Relaxed structures from a DFT study of these cases:
- Zn in place of one Ni atom in the top plane of the ferromagnetic Ni(111) surface
- Zn in place of one Ni atom 2.0 Å below the ferromagnetic Ni(111) surface
- Zn in place of one Ni atom 4.0 Å below the ferromagnetic Ni(111) surface

They can include metastable forms, forms that only their symmetry keeps from distorting, and reference structures, such as a clean host or a free molecule. Many lattices were held, and may come from another functional. Learned potentials proposed many of the starting structures, and made any amorphous part.

A slab (53 Ni and 1 Zn atoms, net moment 30.4 μB), relaxed in rev-vdW-DF2 with the first 18 atoms held:
54
Lattice="7.4071 0 0 -3.7035 6.4147 0 0 0 23.6" pbc="T T F"
Ni 0 1.425 5.5
Ni 2.469 1.425 5.5
Ni 4.938 1.425 5.5
Ni -1.234 3.564 5.5
Ni 1.234 3.564 5.5
Ni 3.703 3.564 5.5
Ni -2.469 5.702 5.5
Ni 0 5.702 5.5
Ni 2.469 5.702 5.5
Ni 1.234 0.713 7.516
Ni 3.704 0.713 7.516
Ni 6.172 0.713 7.516
Ni 0 2.851 7.516
Ni 2.469 2.851 7.516
Ni 4.938 2.851 7.516
Ni -1.234 4.989 7.516
Ni 1.234 4.989 7.516
Ni 3.704 4.989 7.516
Ni 0 0.001 9.53
Ni 2.469 0 9.529
Ni 4.937 0.002 9.53
Ni -1.235 2.139 9.534
Ni 1.234 2.137 9.53
Ni 3.704 2.137 9.529
Ni -2.467 4.276 9.53
Ni -0.001 4.276 9.529
Ni 2.469 4.276 9.531
Ni 2.469 1.426 11.543
Ni 1.234 3.564 11.54
Ni 3.704 3.564 11.54
Ni -2.469 5.702 11.544
Ni 0 5.702 11.543
Ni 2.469 5.703 11.54
Ni -0.001 1.426 11.552
Ni 4.939 1.426 11.552
Ni -1.234 3.563 11.552
Ni 1.234 0.714 13.561
Ni 3.704 0.714 13.561
Ni 6.172 0.72 13.571
Ni -0.006 2.848 13.572
Ni 4.944 2.848 13.572
Ni 2.469 2.855 13.551
Ni -1.234 4.989 13.561
Ni 1.237 4.988 13.551
Ni 3.701 4.988 13.551
Ni 2.468 4.278 15.548
Ni -3.692 6.401 15.55
Ni 2.469 0.001 15.559
Ni 1.254 2.137 15.55
Ni 3.684 2.137 15.55
Ni -2.477 4.296 15.55
Ni 0.007 4.296 15.551
Ni 1.222 6.401 15.55
Zn -1.235 2.139 15.802

A slab (53 Ni and 1 Zn atoms, net moment 30.3 μB), relaxed in rev-vdW-DF2 with the first 18 atoms held:
54
Lattice="7.4071 0 0 -3.7035 6.4147 0 0 0 23.6" pbc="T T F"
Ni 0 1.425 5.5
Ni 2.469 1.425 5.5
Ni 4.938 1.425 5.5
Ni -1.234 3.564 5.5
Ni 1.234 3.564 5.5
Ni 3.703 3.564 5.5
Ni -2.469 5.702 5.5
Ni 0 5.702 5.5
Ni 2.469 5.702 5.5
Ni 1.234 0.713 7.516
Ni 3.704 0.713 7.516
Ni 6.172 0.713 7.516
Ni 0 2.851 7.516
Ni 2.469 2.851 7.516
Ni 4.938 2.851 7.516
Ni -1.234 4.989 7.516
Ni 1.234 4.989 7.516
Ni 3.704 4.989 7.516
Ni 0 0 9.532
Ni 2.469 0 9.536
Ni 4.937 0 9.532
Ni -1.235 2.139 9.532
Ni 1.237 2.14 9.527
Ni 3.7 2.14 9.527
Ni -2.469 4.277 9.536
Ni 0 4.277 9.536
Ni 2.469 4.273 9.527
Ni 0.01 1.432 11.54
Ni 4.927 1.432 11.54
Ni 2.468 5.69 11.54
Ni 2.468 1.427 11.558
Ni -1.235 3.562 11.562
Ni 1.235 3.564 11.558
Ni 3.702 3.563 11.558
Ni -2.471 5.703 11.563
Ni 0.001 5.703 11.562
Ni 1.245 0.713 13.585
Ni 3.692 0.713 13.584
Zn 6.172 0.712 13.581
Ni 0.004 2.861 13.585
Ni 2.468 2.851 13.579
Ni 4.932 2.861 13.584
Ni -1.235 4.989 13.582
Ni 1.227 4.98 13.585
Ni 3.709 4.98 13.585
Ni 2.469 0 15.581
Ni -1.235 2.148 15.608
Ni 1.231 2.137 15.576
Ni 3.707 2.136 15.576
Ni -2.469 4.277 15.581
Ni 0 4.277 15.581
Ni 2.469 4.281 15.576
Ni -3.696 6.411 15.609
Ni 1.226 6.411 15.608

A slab (53 Ni and 1 Zn atoms, net moment 30.4 μB), relaxed in rev-vdW-DF2 with the first 18 atoms held:
54
Lattice="7.4071 0 0 -3.7035 6.4147 0 0 0 23.6" pbc="T T F"
Ni 0 1.425 5.5
Ni 2.469 1.425 5.5
Ni 4.938 1.425 5.5
Ni -1.234 3.564 5.5
Ni 1.234 3.564 5.5
Ni 3.703 3.564 5.5
Ni -2.469 5.702 5.5
Ni 0 5.702 5.5
Ni 2.469 5.702 5.5
Ni 1.234 0.713 7.516
Ni 3.704 0.713 7.516
Ni 6.172 0.713 7.516
Ni 0 2.851 7.516
Ni 2.469 2.851 7.516
Ni 4.938 2.851 7.516
Ni -1.234 4.989 7.516
Ni 1.234 4.989 7.516
Ni 3.704 4.989 7.516
Ni 2.47 0.001 9.54
Ni 7.406 0.001 9.54
Ni -1.225 2.144 9.521
Ni 1.234 2.14 9.536
Ni 3.694 2.144 9.521
Ni 0.001 4.276 9.536
Ni 2.468 4.276 9.536
Ni 4.938 4.275 9.54
Ni 1.234 6.404 9.521
Ni 0.014 1.425 11.564
Ni 2.455 1.425 11.564
Zn 4.938 1.425 11.567
Ni -1.229 3.576 11.564
Ni 1.234 3.564 11.561
Ni 3.697 3.576 11.564
Ni -2.469 5.702 11.565
Ni -0.008 5.69 11.564
Ni 2.476 5.69 11.564
Ni 1.234 0.71 13.59
Ni 3.694 0.708 13.612
Ni 6.181 0.708 13.612
Ni 2.47 2.85 13.581
Ni -0.002 2.85 13.581
Ni 4.937 2.862 13.612
Ni -1.238 4.991 13.59
Ni 1.234 4.991 13.581
Ni 3.705 4.991 13.59
Ni -1.234 2.14 15.592
Ni 1.234 2.139 15.58
Ni 3.702 2.139 15.592
Ni -2.469 4.285 15.601
Ni 0 4.276 15.58
Ni 2.468 4.276 15.58
Ni -3.697 6.411 15.601
Ni -1.242 6.41 15.602
Ni 1.234 6.413 15.592
